Relaxed crystal structures

AlO(OH) (Pmn21), relaxed in PBEsol:
{"group": "Pmn2_1", "cell": {"a": 2.844, "b": 4.702, "c": 4.188}, "sites": [["Al", "2a", 0, 0.2369, 0.007], ["O", "2a", 0, 0.6011, 0.2419], ["O", "2a", 0, 0.8999, 0.7554], ["H", "2a", 0, 0.7324, 0.03]]}

FeGaO2(OH)2 (Pm), relaxed in r2SCAN+rVV10:
{"group": "Pm", "cell": {"a": 4.919, "b": 2.986, "c": 4.378, "beta": 89.98}, "sites": [["Fe", "1a", 0.226, 0, 0.014], ["Ga", "1b", 0.7676, 0.5, 0.5117], ["O", "1a", 0.6072, 0, 0.2418], ["O", "1a", 0.9032, 0, 0.7484], ["H", "1a", 0.7213, 0, 0.0502], ["O", "1b", 0.41, 0.5, 0.7324], ["O", "1b", 0.0983, 0.5, 0.2514], ["H", "1b", 0.288, 0.5, 0.5491]]}

ScO(OH) (Pmn21), relaxed in r2SCAN+rVV10:
{"group": "Pmn2_1", "cell": {"a": 3.19, "b": 5.146, "c": 4.572}, "sites": [["Sc", "2a", 0, 0.2275, 0.014], ["O", "2a", 0, 0.6054, 0.2342], ["O", "2a", 0, 0.8995, 0.7551], ["H", "2a", 0, 0.715, 0.0533]]}
